Relaxed structures from a DFT study of H on N's site at the perfect basal screw dislocation in GaN (P63mc)

They can include metastable forms and reference structures, such as a clean host or a free molecule. Learned potentials proposed many of the starting structures, and made any amorphous part.

The defect in the perfect supercell (Ga288HN287, charge -2), relaxed in r2SCAN:
576
Lattice="16.5425 -15.5511 0 16.5425 15.5511 0 0 0 12.7345" pbc="T T T"
Ga 14.731 -13.021 0.024
N 14.714 -11.049 0.009
Ga 12.876 -10.393 0.003
Ga 18.382 -10.374 -0.001
N 12.869 -8.435 0
N 18.38 -8.421 0
N 23.892 -8.417 -0.001
Ga 9.188 -7.784 0.001
Ga 14.703 -7.787 0.002
N 9.186 -5.83 0
N 14.702 -5.833 0.001
N 20.215 -5.825 0
N 25.726 -5.829 -0.001
Ga 7.348 -5.189 0.001
Ga 12.864 -5.195 0.001
Ga 18.377 -5.189 0
Ga 23.89 -5.186 -0.001
N 7.35 -3.235 0
N 12.865 -3.241 0
N 18.377 -3.236 0
N 23.885 -3.234 -0.001
Ga 3.656 -2.594 0.008
Ga 9.19 -2.601 0
Ga 14.703 -2.6 0
Ga 20.214 -2.595 0
N 9.2 -0.647 -0.001
N 14.707 -0.647 0
N 20.216 -0.642 0
Ga 12.87 -0.009 0
Ga 18.379 -0.004 0
Ga 23.889 -0.003 0
Ga 29.398 -0.017 0.005
N 12.868 1.945 -0.001
N 18.38 1.95 0
N 29.417 1.936 0.005
N 23.892 1.951 0
Ga 9.197 2.586 -0.001
Ga 14.706 2.585 -0.001
Ga 20.218 2.591 0
Ga 25.732 2.585 0.001
N 9.192 4.538 -0.001
N 14.704 4.538 -0.001
N 20.216 4.545 0.001
N 25.731 4.539 0.001
Ga 7.356 5.182 -0.001
Ga 12.864 5.172 -0.001
Ga 18.378 5.183 0
Ga 23.893 5.18 0.001
N 18.375 7.135 0.001
N 23.891 7.134 0.001
Ga 9.188 7.77 -0.001
Ga 20.207 7.787 0.002
N 20.196 9.745 0.004
Ga 18.354 10.405 0.024
N 18.336 12.376 0.051
N 15.682 -13.732 1.591
Ga 17.476 -12.981 1.589
N 11.947 -11.022 1.592
N 17.467 -11.023 1.591
Ga 15.628 -10.385 1.591
Ga 21.148 -10.356 1.592
N 10.108 -8.424 1.592
N 15.624 -8.43 1.591
N 21.138 -8.409 1.591
Ga 11.949 -7.792 1.592
Ga 17.46 -7.783 1.591
Ga 22.977 -7.775 1.591
N 6.424 -5.823 1.592
N 11.946 -5.837 1.592
N 17.459 -5.83 1.592
N 22.972 -5.824 1.592
Ga 10.108 -5.194 1.592
Ga 15.621 -5.192 1.592
Ga 21.133 -5.187 1.592
Ga 26.643 -5.192 1.592
N 4.59 -3.225 1.591
N 10.109 -3.24 1.591
N 15.622 -3.239 1.591
N 21.132 -3.234 1.592
N 26.633 -3.241 1.592
Ga 6.431 -2.595 1.592
Ga 11.947 -2.602 1.591
Ga 17.459 -2.597 1.592
Ga 22.969 -2.595 1.592
Ga 28.471 -2.609 1.592
N 28.474 -0.657 1.592
N 6.452 -0.641 1.591
N 11.952 -0.648 1.592
N 17.461 -0.644 1.592
N 22.971 -0.642 1.592
Ga 32.257 -0.244 1.595
H 1.881 0.025 1.579
Ga 4.621 0.002 1.59
Ga 10.116 -0.009 1.591
Ga 15.624 -0.006 1.592
Ga 21.134 -0.002 1.592
Ga 26.643 -0.01 1.592
N 10.112 1.945 1.591
N 15.624 1.947 1.592
N 26.651 1.944 1.592
N 4.602 1.956 1.59
N 21.136 1.951 1.592
Ga 6.445 2.59 1.591
Ga 11.95 2.582 1.591
Ga 17.462 2.588 1.592
Ga 22.973 2.59 1.592
Ga 28.492 2.576 1.592
N 6.438 4.543 1.592
N 11.947 4.534 1.592
N 17.461 4.541 1.592
N 22.971 4.545 1.592
Ga 10.11 5.176 1.592
Ga 15.622 5.177 1.592
Ga 21.134 5.188 1.592
Ga 26.653 5.174 1.592
N 10.103 7.128 1.592
N 15.616 7.128 1.592
N 21.129 7.143 1.592
Ga 11.942 7.762 1.592
Ga 17.455 7.772 1.592
Ga 22.97 7.774 1.592
N 11.935 9.712 1.592
N 17.439 9.721 1.593
Ga 15.588 10.321 1.593
Ga 21.129 10.372 1.592
N 15.512 12.233 1.593
Ga 17.269 13.105 1.6
N 18.338 12.369 3.14
N 18.402 -13.545 3.216
Ga 14.731 -13.021 3.158
N 14.714 -11.049 3.174
N 20.23 -10.993 3.184
Ga 12.876 -10.393 3.18
Ga 18.382 -10.375 3.183
N 12.869 -8.435 3.183
N 18.38 -8.421 3.183
N 23.892 -8.417 3.184
Ga 9.188 -7.784 3.183
Ga 14.703 -7.787 3.181
Ga 20.217 -7.777 3.184
N 9.186 -5.83 3.183
N 14.702 -5.833 3.183
N 20.215 -5.825 3.184
N 25.726 -5.829 3.185
Ga 7.348 -5.189 3.183
Ga 12.864 -5.195 3.183
Ga 18.376 -5.189 3.184
Ga 23.89 -5.186 3.184
N 29.368 -3.255 3.193
N 7.35 -3.235 3.183
N 12.865 -3.241 3.183
N 18.377 -3.236 3.183
N 23.885 -3.234 3.184
Ga 3.655 -2.596 3.176
Ga 9.19 -2.601 3.183
Ga 14.703 -2.6 3.183
Ga 20.214 -2.595 3.184
Ga 25.723 -2.598 3.185
N 31.206 -0.679 3.206
N 3.746 -0.646 3.208
N 9.2 -0.647 3.184
N 14.706 -0.647 3.184
N 20.216 -0.642 3.184
N 25.725 -0.645 3.186
Ga 7.366 -0.005 3.185
Ga 12.869 -0.009 3.184
Ga 18.379 -0.004 3.184
Ga 23.889 -0.003 3.184
Ga 29.396 -0.017 3.18
N 7.358 1.949 3.184
N 12.868 1.945 3.184
N 18.38 1.95 3.183
N 29.417 1.936 3.179
N 23.892 1.95 3.183
Ga 3.706 2.616 3.188
Ga 9.197 2.585 3.184
Ga 14.706 2.585 3.184
Ga 20.218 2.591 3.183
Ga 25.732 2.585 3.183
N 9.192 4.538 3.184
N 14.704 4.538 3.185
N 20.217 4.545 3.183
N 25.731 4.539 3.183
Ga 7.356 5.181 3.184
Ga 12.864 5.172 3.184
Ga 18.379 5.182 3.184
Ga 23.893 5.18 3.183
N 12.857 7.122 3.185
N 18.375 7.135 3.183
N 23.891 7.134 3.183
Ga 9.188 7.769 3.184
Ga 14.695 7.757 3.19
Ga 20.207 7.786 3.183
N 14.684 9.701 3.199
N 20.197 9.744 3.181
Ga 12.85 10.348 3.187
Ga 18.354 10.401 3.163
Ga 14.66 12.922 3.195
Ga 1.97 0.084 3.253
N 0.937 -0.624 4.733
N 15.63 -13.612 4.777
Ga 17.455 -12.945 4.793
N 11.949 -11.018 4.773
N 17.461 -10.999 4.78
Ga 15.618 -10.383 4.769
Ga 21.144 -10.362 4.78
N 10.108 -8.423 4.774
N 15.62 -8.428 4.772
N 21.137 -8.412 4.777
Ga 11.947 -7.79 4.773
Ga 17.458 -7.784 4.774
Ga 22.975 -7.776 4.776
N 6.425 -5.824 4.774
N 11.945 -5.835 4.774
N 17.458 -5.83 4.775
N 22.971 -5.825 4.776
Ga 10.107 -5.194 4.775
Ga 15.62 -5.192 4.775
Ga 21.133 -5.186 4.776
Ga 26.643 -5.191 4.778
N 4.584 -3.232 4.77
N 10.108 -3.24 4.775
N 15.621 -3.239 4.775
N 21.132 -3.233 4.776
N 26.635 -3.238 4.78
Ga 6.429 -2.6 4.774
Ga 11.947 -2.602 4.775
Ga 17.458 -2.597 4.775
Ga 22.969 -2.594 4.776
Ga 28.471 -2.6 4.782
N 6.46 -0.646 4.783
N 11.952 -0.648 4.776
N 17.462 -0.644 4.775
N 22.971 -0.641 4.777
N 28.477 -0.648 4.781
Ga 4.638 0 4.8
Ga 10.116 -0.009 4.776
Ga 15.624 -0.006 4.775
Ga 21.134 -0.002 4.776
Ga 26.644 -0.006 4.778
Ga 32.161 -0.014 4.756
N 10.113 1.945 4.776
N 15.625 1.947 4.775
N 26.653 1.948 4.774
N 4.609 1.954 4.78
N 21.136 1.952 4.775
Ga 6.447 2.592 4.779
Ga 11.951 2.583 4.776
Ga 17.462 2.588 4.776
Ga 22.974 2.59 4.775
Ga 28.496 2.579 4.77
N 6.437 4.544 4.777
N 11.947 4.536 4.777
N 17.462 4.541 4.776
N 22.973 4.544 4.775
Ga 10.11 5.177 4.776
Ga 15.625 5.177 4.777
Ga 21.134 5.186 4.774
Ga 26.653 5.174 4.774
N 10.104 7.129 4.776
N 15.624 7.129 4.779
N 21.131 7.141 4.772
Ga 11.942 7.765 4.778
Ga 17.459 7.781 4.772
Ga 22.971 7.773 4.774
N 11.935 9.716 4.782
N 17.458 9.738 4.767
Ga 15.615 10.359 4.776
Ga 21.127 10.367 4.773
N 15.616 12.312 4.777
Ga 17.453 12.964 4.755
N 18.386 -13.599 6.37
Ga 14.703 -12.97 6.364
N 14.704 -11.017 6.366
N 20.22 -11.006 6.367
Ga 12.865 -10.379 6.366
Ga 18.381 -10.364 6.369
N 12.864 -8.425 6.367
N 18.379 -8.414 6.367
N 23.893 -8.417 6.368
Ga 9.188 -7.784 6.366
Ga 14.702 -7.787 6.365
Ga 20.217 -7.775 6.368
N 9.186 -5.83 6.367
N 14.702 -5.833 6.367
N 20.215 -5.824 6.367
N 25.725 -5.828 6.37
Ga 7.347 -5.19 6.367
Ga 12.864 -5.195 6.366
Ga 18.376 -5.188 6.366
Ga 23.889 -5.186 6.368
N 7.349 -3.237 6.366
N 12.865 -3.241 6.367
N 18.376 -3.235 6.367
N 23.886 -3.234 6.369
N 29.403 -3.237 6.368
Ga 3.671 -2.593 6.365
Ga 9.19 -2.602 6.367
Ga 14.703 -2.6 6.367
Ga 20.213 -2.594 6.367
Ga 25.723 -2.596 6.37
N 3.68 -0.638 6.368
N 9.202 -0.648 6.37
N 14.707 -0.647 6.367
N 20.216 -0.641 6.367
N 25.726 -0.643 6.37
N 31.256 -0.645 6.365
Ga 1.842 0.002 6.368
Ga 7.37 -0.005 6.373
Ga 12.871 -0.009 6.367
Ga 18.379 -0.003 6.367
Ga 23.89 -0.002 6.368
Ga 29.41 -0.011 6.364
N 7.361 1.948 6.369
N 12.87 1.945 6.367
N 29.409 1.942 6.366
N 18.38 1.95 6.367
N 23.893 1.951 6.367
Ga 3.682 2.594 6.368
Ga 9.198 2.587 6.368
Ga 14.707 2.586 6.367
Ga 20.217 2.592 6.367
Ga 25.733 2.586 6.366
N 9.193 4.539 6.368
N 14.705 4.538 6.368
N 20.217 4.546 6.367
N 25.732 4.539 6.366
Ga 7.356 5.182 6.368
Ga 12.868 5.176 6.368
Ga 18.379 5.185 6.367
Ga 23.893 5.18 6.367
N 12.865 7.129 6.368
N 18.376 7.14 6.366
N 23.891 7.133 6.366
Ga 9.188 7.771 6.368
Ga 14.702 7.77 6.368
Ga 20.214 7.777 6.367
N 14.699 9.722 6.37
N 20.211 9.731 6.367
Ga 12.86 10.36 6.368
Ga 18.373 10.372 6.363
N 18.371 12.33 6.359
Ga 14.699 12.953 6.367
N 15.625 -13.602 7.959
Ga 17.461 -12.961 7.958
N 11.946 -11.016 7.959
N 17.462 -11.009 7.958
Ga 15.622 -10.376 7.959
Ga 21.14 -10.368 7.958
N 10.106 -8.422 7.959
N 15.622 -8.423 7.958
N 21.136 -8.416 7.958
Ga 11.945 -7.786 7.959
Ga 17.458 -7.778 7.958
Ga 22.974 -7.777 7.959
N 6.427 -5.826 7.959
N 11.945 -5.832 7.959
N 17.458 -5.826 7.959
N 22.97 -5.825 7.959
Ga 10.106 -5.193 7.959
Ga 15.619 -5.192 7.959
Ga 21.133 -5.184 7.959
Ga 26.647 -5.189 7.959
N 4.589 -3.23 7.959
N 10.108 -3.24 7.959
N 15.621 -3.238 7.959
N 21.131 -3.232 7.959
N 26.646 -3.235 7.959
Ga 6.431 -2.597 7.959
Ga 11.947 -2.603 7.959
Ga 17.458 -2.597 7.959
Ga 22.968 -2.593 7.959
Ga 28.485 -2.599 7.96
N 0.921 -0.64 7.96
N 6.439 -0.643 7.958
N 11.956 -0.649 7.959
N 17.462 -0.644 7.959
N 22.97 -0.64 7.959
N 28.492 -0.646 7.96
Ga 4.602 -0.001 7.958
Ga 10.121 -0.008 7.958
Ga 15.625 -0.006 7.959
Ga 21.134 -0.001 7.959
Ga 26.652 -0.006 7.96
Ga 32.163 -0.003 7.96
N 10.116 1.945 7.958
N 15.625 1.947 7.959
N 26.651 1.947 7.959
N 4.601 1.952 7.958
N 21.136 1.953 7.959
Ga 6.44 2.59 7.958
Ga 11.953 2.585 7.959
Ga 17.462 2.59 7.959
Ga 22.975 2.59 7.959
Ga 28.49 2.581 7.959
N 6.435 4.542 7.959
N 11.949 4.538 7.959
N 17.462 4.544 7.96
N 22.974 4.543 7.959
Ga 10.112 5.178 7.959
Ga 15.624 5.18 7.959
Ga 21.136 5.184 7.959
Ga 26.651 5.176 7.959
N 10.108 7.131 7.959
N 15.622 7.133 7.959
N 21.133 7.137 7.959
Ga 11.946 7.77 7.959
Ga 17.459 7.778 7.96
Ga 22.972 7.772 7.959
N 11.942 9.722 7.96
N 17.459 9.733 7.96
Ga 15.617 10.364 7.96
Ga 21.131 10.366 7.959
N 15.618 12.317 7.96
Ga 17.455 12.954 7.96
N 18.386 -13.598 9.545
Ga 18.381 -10.363 9.546
N 18.38 -8.413 9.549
N 23.893 -8.417 9.549
Ga 20.217 -7.774 9.549
N 25.725 -5.828 9.549
Ga 23.889 -5.186 9.55
N 23.886 -3.234 9.549
Ga 25.723 -2.596 9.548
N 3.681 -0.637 9.548
N 9.203 -0.648 9.547
N 25.727 -0.643 9.549
Ga 1.843 0.003 9.55
Ga 7.371 -0.005 9.542
N 7.362 1.948 9.546
Ga 3.682 2.595 9.548
Ga 9.199 2.587 9.549
N 9.193 4.539 9.55
Ga 7.356 5.182 9.549
Ga 9.188 7.771 9.55
Ga 14.703 -12.97 9.554
N 14.704 -11.016 9.552
N 20.22 -11.005 9.55
Ga 12.865 -10.379 9.551
N 12.864 -8.425 9.55
Ga 9.188 -7.784 9.552
Ga 14.702 -7.786 9.552
N 9.186 -5.83 9.552
N 14.702 -5.833 9.551
N 20.215 -5.823 9.55
Ga 7.347 -5.19 9.552
Ga 12.864 -5.195 9.552
Ga 18.376 -5.188 9.551
N 7.349 -3.237 9.551
N 12.865 -3.241 9.551
N 18.376 -3.235 9.551
N 29.403 -3.237 9.551
Ga 3.671 -2.593 9.554
Ga 9.19 -2.602 9.55
Ga 14.703 -2.6 9.551
Ga 20.213 -2.594 9.551
N 14.707 -0.647 9.551
N 20.216 -0.641 9.551
N 31.257 -0.644 9.556
Ga 12.871 -0.009 9.551
Ga 18.379 -0.003 9.551
Ga 23.89 -0.002 9.55
Ga 29.411 -0.011 9.555
N 12.87 1.945 9.55
N 29.409 1.942 9.552
N 18.38 1.95 9.55
N 23.893 1.951 9.551
Ga 14.707 2.586 9.55
Ga 20.217 2.592 9.551
Ga 25.734 2.586 9.552
N 14.705 4.539 9.55
N 20.217 4.546 9.552
N 25.732 4.539 9.552
Ga 12.868 5.176 9.551
Ga 18.379 5.185 9.552
Ga 23.893 5.18 9.552
N 12.865 7.129 9.55
N 18.376 7.14 9.553
N 23.891 7.134 9.552
Ga 14.702 7.77 9.551
Ga 20.214 7.778 9.552
N 14.699 9.722 9.55
N 20.211 9.732 9.552
Ga 12.861 10.36 9.552
Ga 18.373 10.373 9.557
N 18.371 12.331 9.563
Ga 14.7 12.953 9.553
N 15.631 -13.611 11.14
Ga 17.455 -12.94 11.12
N 11.949 -11.018 11.145
N 17.46 -10.996 11.135
Ga 15.617 -10.381 11.149
Ga 21.145 -10.361 11.137
N 10.108 -8.423 11.143
N 15.619 -8.427 11.145
N 21.137 -8.411 11.14
Ga 11.947 -7.79 11.145
Ga 17.458 -7.784 11.143
Ga 22.976 -7.776 11.141
N 6.424 -5.824 11.145
N 11.945 -5.835 11.144
N 17.458 -5.83 11.143
N 22.971 -5.824 11.142
Ga 10.107 -5.194 11.143
Ga 15.62 -5.192 11.143
Ga 21.134 -5.186 11.142
Ga 26.643 -5.19 11.141
N 4.584 -3.231 11.148
N 10.109 -3.24 11.142
N 15.621 -3.239 11.143
N 21.132 -3.233 11.142
N 26.635 -3.238 11.139
Ga 6.429 -2.6 11.144
Ga 11.947 -2.602 11.142
Ga 17.458 -2.597 11.143
Ga 22.969 -2.594 11.142
Ga 28.471 -2.6 11.137
N 6.463 -0.646 11.132
N 11.953 -0.648 11.142
N 17.462 -0.644 11.143
N 22.971 -0.641 11.142
N 28.478 -0.648 11.139
Ga 4.643 0.001 11.113
Ga 10.117 -0.009 11.141
Ga 15.624 -0.006 11.143
Ga 21.134 -0.002 11.143
Ga 26.645 -0.006 11.141
N 10.113 1.945 11.141
N 15.625 1.947 11.142
N 26.653 1.948 11.144
N 4.611 1.955 11.134
N 21.136 1.952 11.143
Ga 6.448 2.593 11.137
Ga 11.951 2.583 11.142
Ga 17.462 2.588 11.143
Ga 22.974 2.59 11.143
Ga 28.496 2.579 11.148
N 6.438 4.545 11.141
N 11.947 4.536 11.141
N 17.462 4.541 11.143
N 22.972 4.544 11.143
Ga 10.111 5.177 11.142
Ga 15.625 5.178 11.142
Ga 21.134 5.186 11.145
Ga 26.653 5.174 11.144
N 10.104 7.129 11.141
N 15.624 7.13 11.14
N 21.13 7.141 11.146
Ga 11.942 7.765 11.14
Ga 17.459 7.782 11.148
Ga 22.971 7.774 11.144
N 11.935 9.716 11.137
Ga 15.616 10.36 11.144
Ga 21.127 10.367 11.146
N 15.617 12.313 11.143
N 0.938 -0.621 11.189
Ga 32.163 -0.012 11.164
N 17.459 9.74 11.154
Ga 17.453 12.966 11.167
N 18.406 -13.533 12.695
N 20.231 -10.989 12.733
Ga 20.217 -7.777 12.733
N 29.368 -3.255 12.726
Ga 25.723 -2.598 12.733
N 31.21 -0.679 12.715
N 3.753 -0.644 12.703
N 25.725 -0.645 12.733
Ga 7.367 -0.005 12.732
Ga 1.982 0.097 12.654
N 7.358 1.949 12.732
Ga 3.709 2.62 12.726
N 12.858 7.122 12.733
Ga 14.696 7.757 12.729
N 14.684 9.701 12.721
Ga 12.85 10.348 12.732
Ga 14.661 12.922 12.725
